Relaxed structures: Au3Tl on amorphous ZrO2

The learned potential PET-MAD made the oxide and the electrode by melting and quenching. DFT then relaxed the atoms toward forces of 0.1 eV/Å.

A periodic stack of oxide and electrode (Au46O84Tl15Zr42), relaxed in r2SCAN:
187
Lattice="10.5 0 0 0 10.5 0 0 0 27.7161" pbc="T T T"
Zr 6.521 8.41 0.184
Zr 7.885 1.732 0.409
Zr 4.022 0.023 0.45
Zr 3.66 3.416 0.647
O 0.317 5.244 0.794
O 7.353 3.713 0.938
O 7.014 10.404 0.897
O 1.79 2.625 1.083
Zr 9.844 6.866 1.142
O 5.798 6.585 1.169
O 9.719 2.673 1.317
O 4.788 8.887 1.363
O 2.202 10.405 1.417
O 8.052 8.192 1.646
O 4.648 1.643 1.735
O 2.203 7.649 1.676
O 10.342 10.461 1.951
O 3.764 4.888 2.051
Zr 4.037 7.157 2.322
O 8.672 5.676 2.474
Zr 8.37 9.931 2.533
O 7.81 1.541 2.553
Zr 0.78 1.855 2.632
Zr 8.313 3.658 2.795
Zr 1.487 8.985 2.998
O 10.235 7.766 3.086
Zr 5.754 1.318 3.503
O 2.384 2.843 3.622
O 6.414 3.299 3.674
O 3.456 8.727 3.683
O 6.639 9.988 3.71
O 10.071 3.068 3.845
O 2.406 6.294 4.018
O 1.36 0.451 4.11
Zr 3.442 4.573 4.068
O 5.02 6.223 4.091
Zr 8.918 6.634 4.251
O 9.191 10.054 4.487
O 4.148 0.669 4.677
O 8.241 4.652 4.74
O 7.535 7.679 5.246
O 1.317 8.589 5.285
Zr 2.696 1.934 5.436
O 4.412 3.27 5.383
O 6.696 1.391 5.537
O 10.26 5.957 5.565
Zr 3.562 9.364 5.594
Zr 6.702 3.516 5.721
O 1.958 4.42 5.732
Zr 7.407 9.978 5.677
Zr 10.08 3.782 5.792
Zr 5.63 6.933 5.817
Zr 1.733 6.514 5.892
Zr 0.236 10.376 5.928
O 0.561 1.952 6.1
O 5.552 9.085 6.243
O 3.626 7.327 6.299
O 2.391 0.164 6.584
O 6.101 5.226 6.655
O 8.464 3.209 6.778
O 8.973 10.13 6.973
Tl 2.939 3.264 8.14
Au 0.779 7.644 8.562
Au 0.507 4.835 8.661
Tl 5.12 0.78 9.036
Tl 7.744 5.161 8.972
Tl 9.961 2.111 9.065
Au 2.989 6.067 9.063
Tl 8.899 9.069 9.324
Au 1.26 10.302 9.33
Au 3.526 8.787 9.883
Au 5.364 6.548 10.329
Au 4.171 4.051 10.54
Au 7.556 0.878 10.65
Au 2.661 1.545 10.842
Au 6.162 9.084 10.835
Au 8.475 3.315 11.209
Au 10.139 5.413 11.311
Au 1.716 7.279 11.329
Au 7.882 6.981 11.481
Tl 0.353 10.373 12.148
Au 6.238 4.641 12.225
Tl 1.849 4.173 12.405
Au 4.194 2.506 12.836
Tl 3.975 8.773 12.881
Au 5.964 0.385 13.063
Au 10.083 7.499 13.067
Au 8.586 1.395 13.254
Au 8.018 9.19 13.688
Au 6.264 7.058 13.774
Au 2.551 0.615 13.987
Au 2.236 6.812 14.06
Au 4.34 5 14.277
Tl 8.443 5.001 14.253
Au 6.39 2.895 14.446
Tl 0.13 2.563 14.798
Au 0.749 9.135 14.885
Au 1.989 4.504 15.567
Au 10.224 6.702 15.762
Au 3.952 2.308 15.883
Au 9.111 0.33 16.012
Au 6.231 0.487 15.995
Au 4.839 7.175 16.061
Tl 7.716 8.197 16.393
Au 3.906 9.784 16.375
Au 1.435 0.608 16.573
Au 7.757 2.674 16.812
Au 5.721 4.544 16.808
Au 2.094 7.57 16.886
Au 8.333 5.376 17.407
Au 1.899 2.938 17.952
Au 3.316 5.237 18.022
Au 0.535 5.389 18.081
Au 9.533 3.26 18.846
Au 4.272 7.632 18.778
Au 2.237 9.553 18.814
Au 8.1 0.815 18.857
Au 0.383 0.964 19.129
Tl 10.063 8.206 19.212
Tl 6.217 9.404 19.2
Tl 4.405 1.943 19.279
Tl 6.289 5.703 19.608
O 1.992 6.75 20.742
O 5.046 3.766 21.168
O 1.416 3.673 21.284
O 9.518 6.544 21.265
O 3.904 9.484 21.262
O 7.616 8.837 21.442
O 8.357 2.394 21.541
Zr 0.689 5.53 21.616
O 10.049 0.269 21.727
Zr 7.884 0.261 21.802
Zr 10.366 2.446 21.938
Zr 3.342 7.647 21.869
O 6.037 1.122 21.974
O 3.167 1.978 22.162
Zr 6.693 3.431 22.284
Zr 3.433 3.937 22.498
Zr 4.216 0.395 22.63
O 4.529 6.23 22.588
Zr 8.235 7.252 22.617
O 9.892 4.179 22.869
O 7.266 5.316 22.857
O 1.904 8.385 23.142
O 2.016 5.49 23.164
Zr 0.464 9.928 23.338
O 9.616 8.47 23.52
O 10.436 1.597 23.829
O 5.175 3.877 23.772
O 7.845 0.089 23.885
O 6.654 7.833 23.895
O 4.471 9.085 23.898
O 2.352 0.133 24.026
O 7.587 2.742 24.129
Zr 5.678 6.172 24.424
O 4.908 1.122 24.524
O 2.754 3.419 24.476
O 8.927 6.398 24.525
Zr 8.862 4.409 24.672
Zr 6.238 9.672 24.943
Zr 2.828 8.553 25.068
O 3.701 6.667 25.155
Zr 9.009 1.145 25.309
Zr 2.035 5.391 25.254
Zr 2.612 1.63 25.352
O 10.427 9.92 25.369
Zr 5.793 2.778 25.459
O 6.928 4.743 25.525
O 1.19 7.31 25.499
O 0.194 4.664 25.622
Zr 9.542 7.932 25.693
O 7.79 8.967 26.151
O 6.98 1.341 26.268
O 9.039 2.989 26.359
O 5.979 6.966 26.367
O 0.991 1.674 26.479
O 5.183 9.595 26.645
O 2.542 9.908 26.619
O 3.949 1.776 26.887
O 2.418 4.29 26.977
O 5.178 3.989 27.09
O 9.292 0.576 27.294
O 8.522 6.492 27.303
Zr 0.379 3.578 27.45
Zr 6.723 5.38 27.542
O 10.422 8.419 27.602
Zr 0.663 10.294 27.583

A periodic stack of oxide and electrode (Au46O84Tl15Zr42), relaxed in r2SCAN:
187
Lattice="10.5 0 0 0 10.5 0 0 0 27.5508" pbc="T T T"
Zr 8.164 9.388 0.041
O 4.681 10.206 0.019
O 3.911 3.22 0.133
O 8.972 4.294 0.091
Zr 6.532 6.27 0.088
Zr 1.628 5.598 0.164
Zr 3.7 8.49 0.196
Zr 7.816 2.521 0.278
O 0.484 1.018 0.486
Zr 2.01 2.379 0.726
O 5.936 1.728 0.847
O 4.774 6.741 0.805
O 8.388 0.697 0.967
O 6.635 4.34 1.108
O 8.048 6.688 1.431
O 2.377 7.19 1.374
O 6.636 9.02 1.355
O 1.818 4.197 1.647
O 0.09 6.166 1.551
Zr 4.981 3.492 1.842
O 9.398 9.07 1.838
O 3.481 1.313 1.883
Zr 9.001 4.958 2.122
Zr 5.404 0.134 2.174
Zr 9.939 0.695 2.293
O 8.804 2.753 2.309
O 4.077 8.996 2.284
Zr 0.656 7.869 2.539
O 1.085 2.031 2.825
O 1.083 9.889 2.844
Zr 7.672 8.165 2.949
O 3.889 4.873 2.958
Zr 4.054 6.961 2.967
O 6.119 6.837 3.181
O 5.619 2.239 3.261
O 6.991 10.143 3.493
Zr 2.491 0.682 3.581
O 10.275 4.338 3.719
Zr 1.828 4.021 3.765
O 7.676 4.714 3.853
O 2.091 7.349 3.95
O 9.61 7.387 3.861
O 4.365 0.14 4.347
O 9.389 0.892 4.297
O 3.078 2.567 4.427
Zr 8.744 2.975 4.458
O 4.45 6.866 5.037
O 7.4 8.116 5.034
Zr 6.457 5.968 5.082
Zr 5.069 2.55 5.209
Zr 7.436 10.302 5.449
O 7.124 1.882 5.467
O 2.113 4.95 5.479
O 1.845 0.326 5.563
O 5.51 4.35 5.742
Zr 2.54 6.853 5.899
Zr 9.279 7.477 5.884
O 10.028 2.694 5.983
Zr 0.04 0.786 6.206
O 9.288 9.614 6.156
O 8.121 5.944 6.297
Zr 4.034 10.156 6.285
O 0.613 7.237 6.616
O 5.946 9.88 6.639
O 4.295 1.583 6.86
O 3.117 8.548 6.933
Tl 2.527 3.276 7.808
Tl 8.554 3.759 8.291
Tl 1.179 9.266 8.478
Tl 6.196 1.591 8.745
Au 3.654 6.006 8.743
Au 8.649 0.132 8.816
Tl 0.585 5.695 8.78
Au 0.428 1.648 8.961
Au 7.567 8.149 9.041
Au 6.402 5.697 9.386
Au 4.565 3.672 9.936
Au 5.043 7.947 10.453
Au 2.297 7.702 10.618
Au 10.035 7.839 10.572
Au 2.403 2.333 10.962
Au 7.106 10.054 11.226
Au 9.997 0.036 11.261
Au 10.182 2.728 11.497
Au 7.928 4.354 11.541
Tl 3.476 10.266 11.456
Au 2.65 5.012 11.619
Au 7.602 7.226 11.734
Au 5.968 2.197 11.76
Au 10.433 5.438 11.869
Au 5.384 5.003 12.29
Au 1.33 0.986 13.14
Au 8.045 1.345 13.291
Au 5.39 7.63 13.343
Au 1.796 6.965 13.362
Tl 9.774 8.759 13.486
Au 5.651 10.441 13.56
Au 9.477 3.81 13.958
Au 7.476 5.78 14.142
Au 3.246 9.23 14.137
Tl 3.447 4.683 14.44
Au 1.336 2.865 15.232
Tl 6.508 3.229 15.245
Au 7.779 9.897 15.435
Au 0.796 5.469 15.649
Au 1.254 0.232 15.733
Au 9.347 1.669 15.752
Tl 4.195 0.976 15.908
Au 1.281 8.057 15.904
Au 6.389 7.546 16.028
Au 9.119 7.458 16.025
Au 8.76 4.713 16.553
Au 3.884 8.223 16.689
Au 4.647 5.582 16.873
Au 7.227 1.568 17.618
Au 2.498 3.943 17.573
Au 9.672 10.114 17.691
Au 4.973 2.973 18.07
Au 7.009 9.366 18.135
Au 1.821 9.767 18.251
Au 0.273 5.25 18.522
Tl 6.911 5.145 18.838
Au 4.5 9.931 18.834
Tl 9.739 2.468 18.974
Tl 2.551 6.972 19.134
Tl 9.335 7.632 19.158
Tl 2.499 1.832 19.71
Zr 6.221 1.411 20.445
O 7.831 0.343 20.693
O 7.507 3.014 20.67
O 5.112 6.642 20.854
O 2.776 4.897 21.037
O 4.792 2.702 21.411
O 1.137 7.349 21.537
Zr 4.643 4.814 21.561
O 7.495 8.24 21.591
O 0.079 3.294 21.736
Zr 5.373 8.425 21.738
O 0.176 10.318 21.725
O 5.294 0.04 21.797
Zr 0.95 5.357 21.782
O 9.262 5.49 21.918
Zr 8.716 9.953 22.2
Zr 8.53 3.509 22.256
O 2.602 0.283 22.504
O 6.769 4.96 22.681
O 3.545 8.195 22.727
Zr 1.519 9.006 22.664
Zr 0.82 1.618 22.863
Zr 7.979 6.705 22.915
O 9.082 1.497 23.017
Zr 4.259 1.418 23.1
O 2.576 2.688 23.126
O 9.585 8.217 23.269
O 6.384 2.199 23.41
O 4.302 5.137 23.573
O 6.016 7.696 23.608
O 1.664 5.414 23.65
O 7.509 10.029 23.859
O 0.727 0.095 24.32
O 8.228 3.634 24.362
Zr 3.429 6.896 24.393
O 0.483 3.083 24.467
Zr 6.03 4.058 24.513
O 1.613 7.945 24.47
Zr 7.79 1.437 24.72
O 8.876 6.111 24.67
O 4.83 0.296 24.803
O 4.274 2.9 24.92
Zr 2.391 3.86 24.856
Zr 10.218 7.577 25.132
Zr 6.054 9.139 25.136
Zr 9.729 4.163 25.713
O 4.353 8.06 25.777
O 6.246 5.375 25.919
O 2.904 5.682 26.014
O 6.53 2.618 26.081
O 9.105 2.111 26.23
Zr 1.001 0.05 26.296
O 7.13 0.083 26.277
O 9.794 9.137 26.342
O 0.193 6.037 26.361
O 2.587 1.338 26.464
O 7.144 7.945 26.467
Zr 4.739 1.539 26.595
O 1.264 3.726 26.744
O 1.924 9.024 27.06

A periodic stack of oxide and electrode (Au46O84Tl15Zr42), relaxed in r2SCAN:
187
Lattice="10.5 0 0 0 10.5 0 0 0 27.6543" pbc="T T T"
O 4.648 1.716 0.017
Zr 7.194 4.88 0.279
Zr 9.087 8.148 0.256
Zr 3.761 6.564 0.379
O 5.025 8.2 0.396
Zr 10.017 3.17 0.56
O 2.72 10.124 0.572
O 8.637 1.488 0.659
O 1.273 1.847 0.832
Zr 6.564 1.495 1.015
O 2.003 7.388 0.971
O 0.987 4.357 1.101
O 5.356 5.513 1.1
O 7.582 6.879 1.076
O 0.116 9.586 1.071
O 5.467 10.425 1.639
O 6.477 3.431 1.674
O 10.042 7 1.657
O 8.077 9.313 1.738
O 3.392 3.188 1.836
O 8.671 4.486 1.827
Zr 6.203 8.55 2.122
Zr 2.001 9.047 2.144
Zr 1.182 5.857 2.35
Zr 9.441 0.319 2.427
O 3.345 5.993 2.526
O 9.977 2.37 2.686
Zr 4.748 4.346 2.703
Zr 1.766 2.254 2.943
O 7.529 1.21 2.984
Zr 8.521 6.377 2.989
O 3.866 8.716 3.083
O 1.015 0.111 3.199
Zr 7.97 3.201 3.397
O 6.49 7.056 3.475
O 3.383 1.264 3.615
O 1.501 7.672 3.747
O 1.88 4.092 3.794
O 10.318 5.635 3.799
O 5.833 3.114 3.939
O 6.327 9.601 4.047
O 7.867 4.941 4.413
O 9.305 10.44 4.42
Zr 3.507 6.879 4.484
Zr 4.296 10.289 4.518
O 8.831 7.637 4.564
O 4.465 5.082 4.673
Zr 7.438 0.558 5.12
O 0.97 2.046 5.162
Zr 0.76 10.495 5.303
O 8.192 2.519 5.355
Zr 0.132 6.969 5.411
Zr 6.863 7.867 5.467
O 4.769 7.991 5.582
O 2.673 9.978 5.6
O 5.434 1.131 5.666
Zr 1.413 3.974 5.748
O 2.055 6.104 5.734
Zr 4.907 3.218 5.752
O 0.349 8.733 6.267
Zr 8.079 4.561 6.446
O 10.157 5.043 6.387
O 7.383 9.55 6.44
O 3.083 3.393 6.573
O 7.422 6.379 6.654
O 6.26 3.799 6.965
Tl 2.775 8.125 7.642
Tl 9.616 0.407 7.947
Tl 5.452 10.317 8.197
Tl 5.055 3.093 9.43
Au 7.796 2.085 9.492
Au 10.418 6.065 9.498
Au 10.407 3.155 9.565
Au 7.977 4.728 9.59
Au 5.382 5.942 9.724
Au 7.833 7.362 9.836
Au 1.14 0.663 9.986
Au 2.677 5.876 10.006
Au 10.277 8.739 10.108
Au 7.763 10.006 10.08
Au 2.48 8.67 10.427
Au 2.481 3.045 10.649
Au 5.217 8.568 10.574
Au 3.744 0.547 11.048
Au 0.723 4.85 11.823
Au 6.493 4.923 12.106
Au 8.736 3.269 12.171
Tl 6.678 0.832 12.551
Au 4.517 2.855 12.588
Tl 10.466 1.194 12.747
Au 8.815 9.351 12.672
Tl 3.727 5.831 12.875
Au 6.613 7.594 12.899
Tl 9.102 6.211 12.967
Tl 1.118 8.238 13.057
Au 4.519 9.253 13.249
Au 2.644 0.623 13.556
Au 1.845 3.301 13.669
Au 6.758 3.23 14.221
Tl 6.402 5.802 15.5
Au 6.243 8.863 15.497
Au 8.985 9.151 15.498
Au 9.14 3.859 15.558
Au 9.548 1.262 15.747
Tl 1.28 5.297 15.723
Tl 3.467 7.714 15.685
Au 1.171 9.516 15.745
Au 4.174 0.266 15.822
Au 9.177 6.542 15.811
Au 6.819 1.092 15.855
Tl 4.241 3.297 15.864
Au 1.728 1.718 15.986
Au 7.62 7.834 18.105
Au 6.088 10.097 18.262
Au 6.523 4.948 18.434
Au 10.357 7.997 18.418
Au 2.48 8.523 18.428
Au 0.875 0.247 18.537
Au 5.838 2.286 18.522
Au 1.422 2.906 18.547
Au 9.221 5.523 18.494
Au 3.586 0.522 18.606
Tl 8.841 2.716 18.607
Au 3.807 4.214 18.575
Au 1.505 5.701 18.609
Au 8.749 10.378 18.553
Tl 4.87 7.19 18.715
O 7.944 4.421 20.902
O 4.403 8.307 20.934
O 2.037 6.576 21.166
O 0.012 8.935 21.17
O 4.034 4.715 21.342
O 0.496 3.725 21.37
Zr 3.501 10.17 21.38
O 2.844 1.524 21.47
Zr 2.442 3.416 21.465
O 5.997 6.548 21.52
Zr 6.179 4.523 21.817
O 5.801 2.55 21.899
O 7.776 9.804 21.864
O 8.732 1.82 22.027
Zr 3.813 6.612 22.08
Zr 6.256 8.463 22.111
Zr 9.256 3.885 22.271
Zr 0.654 7.412 22.294
O 5.247 10.333 22.35
Zr 9.786 10.381 22.345
Zr 6.898 1.146 22.671
O 2.426 9.105 22.697
O 9.953 5.907 23.167
O 0.621 1.036 23.326
O 2.353 3.633 23.499
O 7.346 4.386 23.475
O 4.764 7.875 23.529
O 10.331 8.775 23.656
O 4.819 5.201 23.796
O 2.283 6.7 23.785
O 7.264 7.848 23.863
O 8.441 0.119 24.229
O 9.696 3.439 24.278
O 6.72 1.896 24.554
Zr 0.997 2.462 24.567
Zr 2.96 8.541 24.606
Zr 8.815 8.694 24.923
Zr 6.079 3.793 25.013
Zr 3.127 5.062 25.019
Zr 9.96 5.301 25.22
Zr 5.871 7.48 25.367
O 4.652 9.34 25.549
O 4.196 3.389 25.602
O 1.181 4.496 25.628
O 1.684 9.356 25.831
O 3.8 6.93 25.902
Zr 8.145 1.238 25.993
O 2.199 1.586 26.03
O 6.403 5.592 26.116
O 9.784 7.197 26.078
O 10.184 1.925 26.339
O 7.391 8.223 26.427
O 9.408 9.904 26.546
O 7.05 3.052 26.792
O 9.116 4.61 26.948
Zr 0.885 0.201 27.04
O 6.67 0.308 26.962
O 3.125 4.883 27.193
Zr 3.06 2.858 27.446
Zr 4.583 10.176 27.367
